Relaxed crystal structures

SrAg2GeS4 (I222), relaxed in HSE06:
{"group": "I222", "cell": {"a": 6.797, "b": 6.997, "c": 7.695}, "sites": [["Ag", "4i", 0, 0, 0.2905], ["Sr", "2b", 0.5, 0, 0], ["Ge", "2d", 0, 0.5, 0], ["S", "8k", 0.1887, 0.3157, 0.8352]]}
